Relaxed structures: Fm-3m KF(100) on R-3m RbLaO2(10-14)

2 cells of KF(100) on 1 of RbLaO2(10-14), with [011] along [1-210]; the film is strained by +4.3% and −0.2% in the plane and −0.5% along its normal. The learned potential PET-MAD placed the film on the substrate, for up to three pairs of terminations. DFT then relaxed up to 6 Å on each side of the interface, with the rest of the substrate held and the rest of the film rigid, and the same atoms of each slab alone.

The interface (14 F, 14 K, 7 La, 14 O and 7 Rb atoms), relaxed in r2SCAN+rVV10:
56
Lattice="3.7224 0 0 0 7.7844 0 0 0 48" pbc="T T F"
Rb 0.004 4.903 6.6
O 1.86 7.276 6.802
La 3.721 0.943 6.918
O 1.861 2.611 7.1
O 0.003 1.218 9.242
La 1.858 2.841 9.468
Rb 1.865 6.656 9.536
O 0 4.396 9.747
O 1.861 2.97 11.959
Rb 0 0.664 12.197
La 0 4.557 12.197
O 1.861 6.144 12.435
O 0 4.75 14.647
Rb 1.861 2.445 14.885
La 1.861 6.337 14.885
O 0 0.139 15.123
O 1.861 6.53 17.335
La 0 0.332 17.573
Rb 0 4.224 17.573
O 1.861 1.919 17.811
O 0.001 0.515 20.027
Rb 1.862 5.986 20.224
La 1.862 2.083 20.281
O 0.001 3.674 20.52
O 1.863 2.293 22.741
La 0.001 3.933 22.899
Rb 0.003 7.749 22.937
O 1.863 5.414 23.016
F 0.002 3.815 25.525
K 1.864 1.877 25.569
K 1.864 5.838 25.634
F 0.003 7.769 25.691
F 1.865 1.912 28.23
K 0.004 3.836 28.217
F 1.866 5.772 28.257
K 0.004 7.742 28.258
K 1.866 1.894 30.862
F 0.005 3.84 30.862
K 1.866 5.786 30.862
F 0.005 7.732 30.862
F 1.866 1.894 33.486
K 0.005 3.84 33.486
F 1.866 5.786 33.486
K 0.005 7.732 33.486
K 1.866 1.894 36.11
F 0.005 3.84 36.11
K 1.866 5.786 36.11
F 0.005 7.732 36.11
F 1.866 1.897 38.75
K 0.015 3.848 38.737
F 1.866 5.789 38.75
K 0.015 7.74 38.737
F 0.004 3.838 41.342
F 0.004 7.73 41.342
K 1.866 1.894 41.363
K 1.866 5.786 41.363

The strained slab of Fm-3m KF(100) alone (14 F and 14 K atoms), relaxed in r2SCAN+rVV10:
28
Lattice="3.7224 0 0 0 7.7844 0 0 0 28.8" pbc="T T F"
K 1.87 1.862 6.523
F 0.008 3.808 6.541
K 1.87 5.755 6.523
F 0.008 7.7 6.541
F 1.869 1.863 9.143
F 1.869 5.755 9.143
K 0.008 3.808 9.152
K 0.008 7.701 9.152
K 1.87 1.862 11.776
F 0.009 3.808 11.776
K 1.87 5.755 11.776
F 0.009 7.701 11.776
F 1.87 1.862 14.4
K 0.009 3.808 14.4
F 1.87 5.755 14.4
K 0.009 7.701 14.4
K 1.87 1.862 17.024
F 0.009 3.808 17.024
K 1.87 5.755 17.024
F 0.009 7.701 17.024
F 1.87 1.865 19.664
K 0.018 3.816 19.651
F 1.87 5.757 19.664
K 0.018 7.708 19.651
K 1.87 1.862 22.278
F 0.008 3.806 22.257
K 1.87 5.754 22.278
F 0.008 7.699 22.257
